Relaxed crystal structures

SrI2 (Pnnm), relaxed in r2SCAN:
{"group": "Pnnm", "cell": {"a": 7.428, "b": 7.857, "c": 4.91}, "sites": [["Sr", "2a", 0, 0, 0], ["I", "4g", 0.2555, 0.3445, 0]]}
